Relaxed structures from a DFT study of interstitial H in amorphous In-Ga-Zn oxide (In:Ga:Zn = 2:1:3)

They can include metastable forms and reference structures, such as a clean host or a free molecule. Learned potentials proposed many of the starting structures, and made any amorphous part.

A periodic cell (Ga12HIn24O90Zn36, charge -1), relaxed in r2SCAN:
163
Lattice="12.6329 0 0 0 12.6329 0 0 0 12.6329" pbc="T T T"
O 8.469 6.232 0.059
Zn 8.546 9.543 0.054
In 6.414 12.119 0.109
Ga 8.989 4.495 0.204
Zn 4.202 5.78 0.401
Zn 10.877 7.093 0.425
In 1.814 8.479 0.396
O 3.416 2.082 0.461
Ga 0.697 5.136 0.549
Zn 11.436 9.97 0.484
Zn 1.488 1.752 0.563
O 1.605 10.853 0.692
O 8.452 11.377 0.659
O 2.246 6.192 0.843
O 5.475 7.147 0.831
Zn 10.75 0.686 0.929
O 12.162 1.98 0.931
O 5.615 10.33 1.015
O 12.463 8.425 1.182
O 6.251 1.172 1.337
Zn 3.57 10.897 1.304
O 4.889 4.225 1.524
O 11.17 11.541 1.672
O 9.574 3.814 1.816
O 8.035 8.815 1.868
In 7.886 2.394 1.998
O 2.987 9.03 2.067
In 8.156 6.799 2.165
Zn 0.521 11.692 2.195
Zn 3.718 2.739 2.266
O 0.282 4.485 2.258
O 10.384 6.504 2.323
Zn 4.621 8.048 2.31
Ga 9.233 11.669 2.335
O 1.464 0.805 2.449
O 9.384 0.934 2.432
Ga 6.731 9.944 2.44
Zn 0.337 2.433 2.829
O 7.07 5.16 2.8
Zn 2.278 5.747 2.842
Zn 11.919 7.741 2.886
O 7.287 11.579 3.08
O 3.987 11.68 3.068
Zn 5.736 0.202 3.209
Ga 5.196 4.978 3.22
In 11.005 4.594 3.295
O 4.188 6.524 3.368
O 3.165 4.149 3.53
O 1.1 7.122 3.598
Zn 1.718 9.037 3.575
O 4.634 1.726 3.659
O 5.66 9.116 3.73
O 0.679 10.608 3.765
O 9.643 10.894 3.95
O 7.535 2.54 4.03
In 2.858 0.655 4.103
O 11.478 2.424 4.084
O 8.098 7.075 4.43
In 9.498 1.9 4.517
O 11.356 8.474 4.511
O 1.593 2.366 4.683
In 7.724 4.884 4.838
In 4.284 10.474 4.804
In 11.514 10.572 4.828
O 9.625 4.161 4.988
O 5.65 4.527 4.992
Zn 9.772 7.699 5.016
O 12.006 5.338 5.099
Zn 3.829 7.109 5.165
Zn 6.723 8.257 5.22
O 2.858 8.834 5.216
In 7.946 11.381 5.175
Zn 5.801 2.421 5.296
Ga 0.756 6.474 5.311
O 5.953 12.158 5.296
Ga 2.702 3.785 5.367
O 2.495 5.728 5.72
O 9.103 0.367 5.83
H 7.672 9.619 5.761
O 3.145 12.08 5.788
In 0.048 1.773 5.896
O 12.261 12.374 5.907
O 4.002 2.678 6.115
O 5.402 7.294 6.283
In 10.7 4.941 6.746
O 0.584 7.599 6.727
O 4.915 9.981 6.733
O 10.754 10.131 6.739
Zn 5.532 5.405 6.758
O 10.079 6.996 6.84
Zn 1.452 11.915 6.795
O 7.03 2.381 6.864
Ga 2.07 8.707 6.938
O 7.517 5.464 6.996
O 11.627 3.039 7.063
In 5.086 11.959 7.242
O 1.887 3.873 7.343
Zn 11.476 8.428 7.308
Zn 8.175 0.884 7.504
Zn 11.019 11.895 7.458
O 1.454 1.078 7.596
O 1.365 10.208 7.571
Zn 2.694 5.625 7.891
Zn 8.434 7.075 7.871
In 3.247 2.253 7.95
O 3.115 7.72 8.13
In 5.151 8.437 8.159
O 6.988 12.081 8.21
In 7.483 3.78 8.332
O 4.543 4.722 8.267
Zn 0.341 3.79 8.446
O 9.558 3.995 8.381
O 9.88 0.516 8.525
Zn 10.541 2.29 8.531
O 7.227 8.41 8.564
O 4.592 0.689 8.724
O 11.885 5.382 8.85
O 12.225 11.932 9.091
O 11.916 8.513 9.252
Zn 0.463 10.125 9.305
Zn 0.728 0.897 9.421
O 7.663 2.031 9.54
O 5.067 10.183 9.483
In 7.296 10.338 9.603
Ga 6.315 0.721 9.667
O 12.168 2.469 9.697
Zn 10.177 5.176 9.843
O 2.103 5.738 9.818
O 9.321 6.923 9.774
O 2.637 2.431 9.902
Ga 5.115 5.284 9.919
O 9.357 10.378 9.927
O 6.952 5.036 10.024
In 0.188 6.742 10.127
O 5.069 7.121 10.077
Zn 10.241 8.697 10.231
Zn 3.086 7.553 10.275
O 2.071 10.942 10.279
In 10.485 12.05 10.349
Zn 2.461 4.106 10.82
In 7.484 6.964 10.779
Ga 3.79 10.478 10.754
O 7.047 12.069 10.824
O 1.364 8.15 11.038
O 5.431 1.611 11.091
Zn 8.674 2.198 11.13
In 3.449 0.989 11.169
O 9.981 3.911 11.362
O 7.189 8.926 11.409
O 1.292 0.691 11.477
O 4.355 4.56 11.455
O 11.925 11.004 11.567
O 10.205 1.091 11.662
In 11.777 2.792 11.682
Ga 1.034 11.513 11.708
O 3.684 8.945 11.799
O 4.171 11.824 12.023
O 1.088 3.667 12.138
O 12.065 5.929 12.067
O 10.2 8.681 12.226
Zn 5.509 8.709 12.341
In 5.473 2.96 12.59
O 7.645 3.16 12.62

A periodic cell (Ga12HIn24O90Zn36, charge -1), relaxed in HSE06:
163
Lattice="12.6329 0 0 0 12.6329 0 0 0 12.6329" pbc="T T T"
O 7.65 3.148 0.005
Zn 8.53 9.528 0.049
O 8.468 6.196 0.108
In 6.41 12.106 0.102
Ga 9.003 4.468 0.241
Zn 4.194 5.758 0.406
Zn 10.926 7.111 0.434
In 1.812 8.472 0.395
O 3.418 2.107 0.461
Zn 11.443 9.971 0.467
Zn 1.487 1.744 0.556
Ga 0.694 5.115 0.558
O 1.596 10.852 0.687
O 8.432 11.359 0.667
O 5.436 7.151 0.805
Zn 10.746 0.671 0.9
O 12.156 1.966 0.904
O 2.239 6.165 0.857
O 5.617 10.325 0.997
O 12.47 8.429 1.19
O 6.249 1.153 1.321
Zn 3.567 10.879 1.294
O 4.932 4.216 1.534
O 11.16 11.536 1.657
O 9.563 3.797 1.852
O 8.017 8.805 1.867
In 7.884 2.351 1.99
O 2.971 9.015 2.056
In 8.215 6.815 2.209
Zn 0.515 11.685 2.193
Zn 3.745 2.752 2.274
O 0.244 4.46 2.251
O 10.398 6.491 2.324
Zn 4.618 8.049 2.302
Ga 9.238 11.663 2.326
O 1.45 0.814 2.449
O 9.386 0.923 2.416
Ga 6.724 9.949 2.427
Zn 0.297 2.418 2.821
O 7.087 5.223 2.831
Zn 2.296 5.758 2.85
Zn 11.922 7.73 2.899
O 7.281 11.576 3.076
O 3.976 11.67 3.061
Zn 5.716 0.191 3.203
Ga 5.226 5 3.217
In 10.998 4.588 3.309
O 4.198 6.525 3.368
O 3.163 4.151 3.531
O 1.097 7.115 3.61
Zn 1.715 9.039 3.578
O 4.618 1.713 3.665
O 5.653 9.132 3.719
O 0.652 10.6 3.76
O 9.645 10.91 3.945
O 7.535 2.529 4.003
In 2.846 0.654 4.084
O 11.458 2.425 4.099
In 9.481 1.904 4.505
O 8.119 7.097 4.463
O 11.339 8.489 4.5
O 1.595 2.356 4.699
In 4.281 10.488 4.805
In 11.504 10.571 4.827
In 7.731 4.921 4.854
O 9.61 4.168 4.994
O 5.671 4.536 4.984
O 11.98 5.358 5.105
Zn 9.781 7.723 5.089
In 7.94 11.389 5.15
Zn 3.818 7.11 5.164
Zn 6.711 8.268 5.212
O 2.858 8.841 5.209
Zn 5.806 2.442 5.304
Ga 0.754 6.465 5.318
O 5.944 12.139 5.296
Ga 2.709 3.777 5.362
O 2.487 5.717 5.716
H 7.681 9.652 5.749
O 9.074 0.376 5.802
O 3.125 12.087 5.752
In 0.048 1.778 5.899
O 12.252 12.389 5.896
O 4.013 2.704 6.133
O 5.393 7.304 6.276
In 10.685 4.937 6.745
O 0.596 7.602 6.72
O 4.861 9.999 6.74
O 10.78 10.122 6.738
Zn 5.543 5.419 6.756
Zn 1.449 11.911 6.77
O 7.054 2.405 6.864
O 10.083 6.985 6.885
Ga 2.079 8.713 6.932
O 7.52 5.468 7.015
O 11.636 3.053 7.056
In 5.111 11.954 7.24
O 1.895 3.865 7.349
Zn 11.496 8.42 7.33
Zn 11.028 11.895 7.448
Zn 8.174 0.883 7.494
O 1.45 1.07 7.593
O 1.357 10.206 7.556
In 3.233 2.231 7.938
Zn 2.712 5.613 7.898
Zn 8.414 7.089 7.909
O 3.123 7.734 8.123
In 5.153 8.454 8.152
O 6.992 12.087 8.215
In 7.495 3.781 8.338
O 4.562 4.753 8.271
Zn 0.34 3.802 8.443
O 9.563 3.996 8.385
O 7.228 8.509 8.444
O 9.886 0.522 8.507
Zn 10.559 2.292 8.526
O 4.611 0.698 8.688
O 11.888 5.384 8.88
O 12.217 11.934 9.089
O 11.92 8.502 9.279
Zn 0.46 10.132 9.289
Zn 0.733 0.892 9.42
O 7.653 2.037 9.546
O 5.069 10.18 9.489
In 7.298 10.332 9.589
Ga 6.311 0.72 9.663
O 12.177 2.465 9.698
Zn 10.176 5.178 9.848
O 2.104 5.729 9.815
O 9.291 6.922 9.8
O 2.661 2.419 9.896
Ga 5.125 5.306 9.921
O 6.957 5.041 10.037
O 9.348 10.389 9.952
In 0.202 6.73 10.142
O 5.073 7.135 10.069
Zn 10.233 8.703 10.24
Zn 3.091 7.559 10.261
O 2.061 10.927 10.276
In 10.487 12.052 10.331
Ga 3.785 10.49 10.744
Zn 2.473 4.094 10.817
O 7.013 12.051 10.819
In 7.524 6.894 10.897
O 5.431 1.613 11.09
Zn 8.67 2.202 11.132
O 1.375 8.115 11.059
In 3.457 1.007 11.192
O 9.991 3.912 11.388
O 7.198 8.875 11.388
O 1.314 0.681 11.474
O 4.372 4.558 11.451
O 10.201 1.082 11.636
O 11.927 11.023 11.561
In 11.779 2.787 11.672
Ga 1.039 11.509 11.702
O 3.671 8.967 11.791
O 4.159 11.834 12.011
O 1.079 3.664 12.128
O 12.08 5.929 12.075
O 10.195 8.675 12.237
Zn 5.498 8.697 12.301
In 5.48 2.959 12.584

A periodic cell (Ga12HIn24O90Zn36, charge -1), relaxed in r2SCAN:
163
Lattice="12.6329 0 0 0 12.6329 0 0 0 12.6329" pbc="T T T"
O 8.401 6.186 0.131
Zn 8.521 9.445 0.086
In 6.436 12.017 0.09
Ga 8.962 4.461 0.184
O 3.432 2.081 0.448
Zn 4.191 5.708 0.425
Zn 10.969 7.074 0.385
In 1.808 8.444 0.405
Zn 11.444 9.918 0.431
Zn 1.479 1.75 0.544
Ga 0.705 5.094 0.53
O 8.47 11.308 0.634
O 1.61 10.799 0.66
O 2.241 6.152 0.838
O 5.418 7.111 0.797
Zn 10.795 0.642 0.854
O 12.142 1.99 0.898
O 5.631 10.273 1.047
O 12.459 8.396 1.21
O 6.257 1.088 1.285
Zn 3.58 10.837 1.274
O 5.016 4.194 1.557
O 11.211 11.502 1.587
O 9.502 3.799 1.817
In 7.909 2.28 1.912
O 8.014 8.742 1.895
O 2.971 8.991 2.082
Zn 3.763 2.731 2.249
O 0.297 4.445 2.242
O 10.487 6.403 2.219
Zn 0.534 11.653 2.158
O 9.428 0.894 2.343
In 8.323 6.74 2.295
Zn 4.614 7.989 2.304
Ga 9.274 11.63 2.281
O 1.464 0.776 2.402
Ga 6.721 9.864 2.516
Zn 0.382 2.421 2.805
Zn 2.226 5.684 2.833
Zn 11.827 7.705 2.934
O 3.975 11.64 3.047
O 7.089 5.315 3.137
O 7.296 11.512 3.104
Zn 5.748 0.136 3.166
In 10.996 4.538 3.283
Ga 5.228 4.985 3.268
O 4.13 6.473 3.351
O 3.134 4.095 3.491
Zn 1.623 8.946 3.528
O 4.615 1.647 3.601
O 1.039 7.063 3.596
O 5.554 9.083 3.74
O 0.776 10.625 3.766
O 7.561 2.378 3.947
O 9.777 11.121 3.944
O 11.518 2.405 4.037
In 2.839 0.617 4.071
H 8.621 7.075 4.203
In 9.578 1.792 4.432
O 11.246 8.548 4.482
O 1.607 2.318 4.662
In 4.042 10.354 4.708
In 11.592 10.597 4.825
O 9.617 4.064 4.963
In 7.6 4.327 5.014
O 5.493 4.397 5.027
O 11.98 5.275 5.078
Zn 3.774 7.034 5.144
Zn 9.485 8.178 5.116
O 2.76 8.74 5.227
In 8.045 11.447 5.181
Zn 5.758 2.028 5.337
Ga 2.771 3.709 5.329
Ga 0.733 6.39 5.307
O 6.131 12.54 5.354
Zn 6.391 8.617 5.579
O 8.048 9.421 5.559
O 2.471 5.65 5.708
O 3.178 12.016 5.769
O 9.213 0.411 5.9
In 0.063 1.807 5.905
O 12.299 12.405 5.88
O 3.98 2.503 6.096
O 5.274 7.25 6.338
O 5.087 9.941 6.527
O 7.189 2.577 6.694
In 10.617 4.983 6.683
Zn 5.506 5.37 6.732
O 0.514 7.524 6.713
O 10.853 10.169 6.747
O 10.001 7.044 6.787
Zn 1.45 11.909 6.795
Ga 1.97 8.634 6.95
O 11.618 3.083 7.039
O 7.486 5.473 6.965
In 5.13 11.931 7.135
O 1.909 3.818 7.343
Zn 11.413 8.398 7.279
Zn 10.998 11.965 7.41
Zn 8.178 0.954 7.493
O 1.448 1.056 7.585
O 1.384 10.193 7.551
Zn 8.379 7.129 7.83
Zn 2.702 5.568 7.885
In 3.239 2.2 7.958
O 3.042 7.693 8.144
In 5.062 8.404 8.202
O 7.011 12.088 8.162
O 4.558 4.662 8.277
Zn 0.324 3.831 8.402
In 7.469 3.834 8.355
O 9.541 4.014 8.362
O 9.876 0.553 8.542
Zn 10.554 2.32 8.503
O 7.145 8.431 8.507
O 4.612 0.644 8.636
O 11.858 5.406 8.81
O 12.225 11.966 9.058
O 11.91 8.502 9.227
Zn 0.411 10.15 9.253
Zn 0.736 0.921 9.427
O 5.009 10.203 9.377
O 7.617 2.018 9.457
In 7.297 10.318 9.539
Ga 6.28 0.681 9.63
O 12.178 2.5 9.677
Zn 10.166 5.197 9.813
O 2.087 5.683 9.801
O 9.272 6.927 9.765
O 2.612 2.354 9.906
Ga 5.092 5.261 9.931
O 9.351 10.362 9.889
O 6.931 5.028 10.07
In 0.185 6.727 10.09
O 5.009 7.094 10.067
Zn 10.231 8.684 10.206
O 2.055 10.925 10.243
Zn 3.055 7.503 10.306
In 10.485 12.033 10.308
Ga 3.77 10.457 10.707
Zn 2.454 4.05 10.795
O 7.012 12.027 10.784
In 7.501 6.915 10.875
O 5.4 1.608 11.023
Zn 8.669 2.174 11.046
O 1.351 8.097 11.06
In 3.44 0.946 11.201
O 9.952 3.911 11.328
O 7.167 8.903 11.39
O 1.284 0.649 11.497
O 4.338 4.517 11.46
O 11.927 10.931 11.493
O 10.196 1.078 11.614
In 11.761 2.81 11.656
Ga 1.025 11.468 11.682
O 3.675 8.947 11.778
O 12.084 5.864 12.017
O 4.188 11.774 12.004
O 1.103 3.623 12.129
O 10.188 8.625 12.206
Zn 5.491 8.683 12.344
In 5.476 2.917 12.564
O 7.642 3.101 12.562

A periodic cell (Ga12HIn24O90Zn36, charge -1), relaxed in HSE06:
163
Lattice="12.6329 0 0 0 12.6329 0 0 0 12.6329" pbc="T T T"
Zn 8.505 9.432 0.093
In 6.435 12.012 0.088
Ga 8.977 4.442 0.213
O 8.403 6.159 0.166
O 3.437 2.104 0.448
Zn 4.187 5.698 0.433
Zn 10.997 7.09 0.398
In 1.802 8.444 0.405
Zn 11.447 9.925 0.425
Zn 1.481 1.742 0.526
Ga 0.702 5.081 0.537
O 8.454 11.293 0.646
O 1.6 10.802 0.655
Zn 10.788 0.629 0.822
O 2.236 6.131 0.85
O 5.391 7.116 0.798
O 12.143 1.968 0.862
O 5.633 10.275 1.033
O 12.463 8.405 1.219
O 6.263 1.078 1.278
Zn 3.578 10.823 1.264
O 5.035 4.188 1.571
O 11.2 11.504 1.585
O 9.507 3.777 1.835
In 7.909 2.26 1.909
O 7.993 8.729 1.901
O 2.951 8.98 2.073
O 0.257 4.421 2.228
O 10.489 6.394 2.223
Zn 0.532 11.652 2.157
O 9.427 0.89 2.329
Zn 3.774 2.747 2.264
In 8.351 6.753 2.329
Zn 4.601 7.994 2.31
Ga 9.281 11.63 2.272
O 1.457 0.789 2.398
Ga 6.713 9.869 2.509
Zn 0.351 2.408 2.795
Zn 2.244 5.696 2.841
Zn 11.831 7.688 2.946
O 3.961 11.632 3.045
O 7.284 11.513 3.102
Zn 5.73 0.131 3.16
O 7.118 5.333 3.151
In 10.992 4.534 3.291
Ga 5.269 5.007 3.262
O 4.147 6.466 3.359
O 3.099 4.09 3.498
Zn 1.619 8.952 3.535
O 4.598 1.636 3.609
O 1.04 7.059 3.608
O 5.54 9.104 3.734
O 0.751 10.624 3.765
O 7.577 2.381 3.931
O 9.772 11.127 3.935
O 11.508 2.4 4.046
In 2.827 0.611 4.054
H 8.627 7.068 4.221
In 9.576 1.787 4.413
O 11.232 8.564 4.465
O 1.611 2.292 4.691
In 4.039 10.368 4.714
In 11.577 10.598 4.819
O 9.616 4.066 4.962
In 7.606 4.308 5.016
O 5.511 4.399 5.01
O 11.968 5.286 5.078
Zn 9.487 8.203 5.138
Zn 3.771 7.036 5.151
O 2.767 8.751 5.221
In 8.039 11.457 5.152
Zn 5.745 2.029 5.35
Ga 2.766 3.701 5.33
Ga 0.736 6.38 5.313
O 6.132 12.545 5.363
O 8.037 9.446 5.533
Zn 6.378 8.646 5.586
O 2.468 5.644 5.712
O 3.168 12.029 5.745
O 9.19 0.416 5.867
In 0.057 1.806 5.908
O 12.288 12.415 5.875
O 3.99 2.537 6.122
O 5.274 7.263 6.341
O 5.066 9.962 6.529
O 7.199 2.59 6.692
In 10.603 4.983 6.67
Zn 5.522 5.381 6.717
O 0.524 7.53 6.701
O 10.872 10.157 6.739
O 9.998 7.036 6.801
Zn 1.447 11.906 6.769
Ga 1.976 8.636 6.943
O 11.626 3.094 7.03
O 7.494 5.461 6.969
In 5.152 11.934 7.136
Zn 11.424 8.384 7.287
O 1.915 3.812 7.353
Zn 11.008 11.952 7.407
Zn 8.177 0.946 7.478
O 1.384 10.193 7.535
O 1.44 1.045 7.593
Zn 8.368 7.124 7.85
Zn 2.723 5.555 7.896
In 3.219 2.175 7.951
O 3.048 7.71 8.138
In 5.064 8.408 8.209
O 7.012 12.094 8.174
O 4.582 4.704 8.279
Zn 0.321 3.836 8.399
In 7.48 3.833 8.353
O 9.546 4.017 8.358
O 7.142 8.483 8.442
O 9.881 0.557 8.521
Zn 10.569 2.321 8.493
O 4.624 0.646 8.618
O 11.867 5.407 8.837
O 12.211 11.955 9.062
O 11.915 8.492 9.245
Zn 0.415 10.146 9.232
Zn 0.728 0.904 9.428
O 5.008 10.193 9.387
O 7.606 2.028 9.46
In 7.295 10.313 9.534
Ga 6.28 0.678 9.63
O 12.182 2.491 9.679
Zn 10.17 5.194 9.81
O 2.086 5.681 9.801
O 9.266 6.928 9.778
O 2.655 2.358 9.907
Ga 5.108 5.289 9.932
O 9.341 10.371 9.898
O 6.943 5.05 10.065
In 0.194 6.718 10.105
O 4.998 7.113 10.067
Zn 10.232 8.696 10.216
O 2.042 10.899 10.243
Zn 3.05 7.51 10.294
In 10.478 12.035 10.293
Ga 3.764 10.465 10.704
Zn 2.471 4.049 10.798
O 6.987 12.009 10.784
In 7.551 6.875 10.943
O 5.415 1.601 11.04
Zn 8.658 2.183 11.05
O 1.355 8.071 11.081
In 3.456 0.964 11.216
O 9.963 3.914 11.349
O 7.174 8.857 11.383
O 1.314 0.639 11.48
O 4.364 4.524 11.459
O 11.918 10.971 11.507
O 10.182 1.072 11.588
In 11.762 2.808 11.646
Ga 1.028 11.465 11.675
O 3.664 8.966 11.783
O 12.094 5.873 12.028
O 4.175 11.784 11.991
O 1.093 3.625 12.116
O 10.185 8.626 12.217
Zn 5.48 8.667 12.32
In 5.478 2.922 12.565
O 7.643 3.099 12.579
